Relaxed structures: Fd-3m ZnAl2O4(110) on Pm-3m SrTiO3(110)

1 cell of ZnAl2O4(110) on 2 of SrTiO3(110), with [1-10] along [1-10]; the film is strained by −3.2% and −3.2% in the plane and +2.3% along its normal. The learned potential PET-MAD placed the film on the substrate, for up to three pairs of terminations. DFT then relaxed up to 6 Å on each side of the interface, with the rest of the substrate held and the rest of the film rigid, and the same atoms of each slab alone.

The interface (28 Al, 98 O, 14 Sr, 14 Ti and 14 Zn atoms), relaxed in r2SCAN+rVV10:
168
Lattice="0 5.5182 0 -7.804 0 0 0 0 53.76" pbc="T T F"
O -5.85 4.438 6.938
O -1.948 4.438 6.938
O -7.802 2.602 7.844
O -3.9 2.602 7.844
Sr -7.802 0.075 8.02
Sr -3.901 0.075 8.02
Ti -5.852 3.034 7.967
Ti -1.95 3.034 7.967
O -5.852 1.203 9.257
O -1.95 1.203 9.257
O -5.854 3.964 9.517
O -1.952 3.964 9.517
Ti -5.851 0.065 10.744
Ti -1.949 0.065 10.744
Sr -7.803 2.793 10.79
Sr -3.901 2.793 10.79
O -3.902 5.502 10.752
O 0 5.502 10.752
O -5.853 1.38 12.137
O -1.951 1.38 12.137
O -5.853 4.139 12.137
O -1.951 4.139 12.137
Sr -3.902 0 13.516
Sr 0 0 13.516
Ti -5.853 2.759 13.516
O -3.902 2.759 13.516
Ti -1.951 2.759 13.516
O 0 2.759 13.516
O -5.853 1.38 14.896
O -1.951 1.38 14.896
O -5.853 4.139 14.896
O -1.951 4.139 14.896
Ti -5.853 0 16.275
O -3.902 0 16.275
Ti -1.951 0 16.275
O 0 0 16.275
Sr -3.902 2.759 16.275
Sr 0 2.759 16.275
O -5.853 1.38 17.655
O -1.951 1.38 17.655
O -5.853 4.139 17.655
O -1.951 4.139 17.655
Sr -3.902 0 19.035
Sr 0 0 19.035
Ti -5.853 2.759 19.035
O -3.902 2.759 19.035
Ti -1.951 2.759 19.035
O 0 2.759 19.035
O -5.876 4.155 20.348
O -5.815 1.387 20.433
O -1.921 4.135 20.413
O -1.994 1.389 20.458
Sr -7.794 2.731 21.731
Ti -5.828 0.007 21.806
Ti -1.981 0.027 21.797
O -0.013 0.074 21.773
Sr -3.923 2.757 21.768
O -3.888 5.395 21.765
O -5.997 3.976 23.004
O -1.804 4.051 23.149
O -5.767 1.242 23.215
O -2.034 1.286 23.298
Sr -7.784 5.355 24.333
Ti -5.748 2.842 24.527
Ti -1.999 2.843 24.529
O -3.877 2.855 24.473
O -0.013 2.54 24.617
Sr -3.944 0.028 25.019
O -5.98 4.268 25.65
O -5.956 1.538 25.951
O -1.851 4.301 25.967
O -1.803 1.687 26.186
Al -7.665 1.92 26.333
O -3.739 0.25 27.509
Al -1.93 0.353 27.514
O -0.051 0.514 27.481
Al -2.007 3.148 27.508
Zn -6.586 4.553 27.454
Zn -4.873 1.761 27.598
O -0.053 3.06 27.635
O -3.778 3.238 27.642
O -1.99 4.526 28.749
O -1.807 1.746 28.781
Al -3.881 4.525 28.917
Al -7.802 1.779 29.055
O -5.954 1.767 29.182
O -5.741 4.539 29.159
O -3.954 0.233 30.427
Al -5.822 0.389 30.449
Zn -2.839 1.776 30.427
Al -5.82 3.155 30.447
Zn -1.045 4.529 30.433
O -7.709 0.538 30.456
O -7.705 3.004 30.471
O -3.956 3.312 30.454
O -5.923 1.771 31.719
O -5.736 4.533 31.719
Al -7.78 1.772 31.904
Al -3.879 4.532 31.905
O -1.834 1.774 32.089
O -2.021 4.53 32.09
O -3.805 0.246 33.362
Al -1.928 0.393 33.362
O -0.05 0.541 33.362
Zn -4.925 1.779 33.363
O -0.059 2.993 33.362
Al -1.927 3.152 33.362
O -3.796 3.31 33.362
Zn -6.735 4.526 33.363
O -1.834 1.774 34.635
O -2.021 4.53 34.635
Al -7.781 1.773 34.822
Al -3.878 4.531 34.82
O -5.923 1.771 35.006
O -5.736 4.533 35.006
O -3.961 0.234 36.279
Al -5.829 0.393 36.279
O -7.698 0.551 36.279
Zn -2.833 1.767 36.279
O -7.707 3.005 36.279
Al -5.83 3.152 36.279
O -3.952 3.3 36.279
Zn -1.023 4.538 36.279
O -5.923 1.771 37.552
O -5.736 4.533 37.552
Al -7.78 1.772 37.737
Al -3.879 4.532 37.738
O -1.834 1.774 37.923
O -2.021 4.53 37.923
O -3.805 0.246 39.196
Al -1.928 0.393 39.196
O -0.05 0.541 39.196
Zn -4.925 1.779 39.196
O -0.059 2.993 39.195
Al -1.927 3.152 39.196
O -3.796 3.31 39.195
Zn -6.735 4.526 39.196
O -1.834 1.774 40.469
O -2.021 4.53 40.469
Al -7.781 1.773 40.655
Al -3.878 4.531 40.654
O -5.923 1.771 40.84
O -5.736 4.533 40.84
O -3.957 0.218 42.113
Al -5.81 0.406 42.122
O -7.705 0.526 42.088
Zn -2.911 1.773 42.052
O -7.705 3.019 42.086
Al -5.81 3.139 42.122
O -3.957 3.327 42.112
Zn -1.061 4.532 42.129
O -5.945 1.772 43.414
O -5.748 4.532 43.383
Al -7.763 1.772 43.475
O -1.795 1.771 43.627
Al -3.928 4.534 43.679
O -2.011 4.533 43.857
Al -2.06 0.51 44.912
Al -2.059 3.037 44.907
Zn -6.776 4.529 44.912
O -3.802 0.318 44.959
O -0.137 0.473 44.991
O -0.142 3.07 44.979
O -3.799 3.23 44.955
Zn -4.938 1.776 45.473
Al -7.798 1.778 46.234
O -1.795 1.774 46.269
O -6.236 1.798 46.841

The strained slab of Fd-3m ZnAl2O4(110) alone (28 Al, 56 O and 14 Zn atoms), relaxed in r2SCAN+rVV10:
98
Lattice="0 5.5182 0 -7.804 0 0 0 0 34.56" pbc="T T F"
O -6.239 1.784 6.726
O -1.799 1.773 7.28
Al 0 1.774 7.321
Zn -4.952 1.773 8.099
O -3.81 0.315 8.598
Al -2.07 0.509 8.637
O -0.142 0.475 8.57
Al -2.07 3.034 8.639
O -0.143 3.068 8.576
O -3.809 3.228 8.6
Zn -6.774 4.53 8.634
O -2.02 4.531 9.696
O -1.802 1.77 9.919
Al -3.933 4.531 9.877
Al -7.768 1.772 10.073
O -5.946 1.771 10.136
O -5.754 4.53 10.174
O -3.96 0.217 11.442
Al -5.813 0.404 11.435
Al -5.813 3.138 11.436
O -3.96 3.325 11.443
Zn -1.064 4.53 11.424
O -7.708 0.528 11.465
Zn -2.909 1.771 11.504
O -7.707 3.015 11.466
O -5.925 1.77 12.719
O -5.739 4.532 12.719
Al -7.782 1.771 12.904
Al -3.881 4.53 12.905
O -1.837 1.772 13.09
O -2.024 4.529 13.09
O -3.808 0.244 14.363
Al -1.93 0.391 14.363
O -0.052 0.539 14.363
Zn -4.928 1.777 14.363
O -0.061 2.992 14.362
Al -1.93 3.15 14.363
O -3.799 3.309 14.362
Zn -6.737 4.524 14.363
O -1.837 1.773 15.636
O -2.023 4.529 15.636
Al -7.784 1.771 15.822
Al -3.88 4.53 15.821
O -5.926 1.77 16.007
O -5.739 4.532 16.007
O -3.963 0.233 17.279
Al -5.832 0.391 17.279
O -7.7 0.549 17.279
Zn -2.835 1.765 17.28
O -7.71 3.003 17.279
Al -5.832 3.15 17.279
O -3.954 3.298 17.28
Zn -1.026 4.537 17.28
O -5.925 1.77 18.552
O -5.739 4.532 18.552
Al -7.782 1.771 18.737
Al -3.881 4.53 18.739
O -1.837 1.772 18.923
O -2.024 4.529 18.924
O -3.808 0.244 20.196
Al -1.93 0.391 20.196
O -0.052 0.539 20.196
Zn -4.928 1.777 20.196
O -0.061 2.992 20.196
Al -1.93 3.15 20.196
O -3.799 3.309 20.196
Zn -6.737 4.524 20.197
O -1.837 1.773 21.469
O -2.023 4.529 21.469
Al -7.784 1.771 21.655
Al -3.88 4.53 21.654
O -5.926 1.77 21.84
O -5.739 4.532 21.84
O -3.959 0.217 23.113
Al -5.813 0.405 23.122
O -7.707 0.525 23.088
Zn -2.913 1.771 23.053
O -7.707 3.017 23.087
Al -5.812 3.137 23.123
O -3.959 3.325 23.113
Zn -1.064 4.53 23.13
O -5.947 1.771 24.415
O -5.75 4.53 24.384
Al -7.765 1.771 24.475
O -1.797 1.77 24.628
Al -3.93 4.533 24.679
O -2.014 4.532 24.857
Al -2.063 0.508 25.912
Al -2.062 3.036 25.907
Zn -6.779 4.527 25.912
O -3.804 0.316 25.96
O -0.14 0.472 25.992
O -0.144 3.068 25.979
O -3.802 3.229 25.956
Zn -4.94 1.774 26.474
Al -7.8 1.776 27.234
O -1.797 1.773 27.269
O -6.239 1.797 27.841
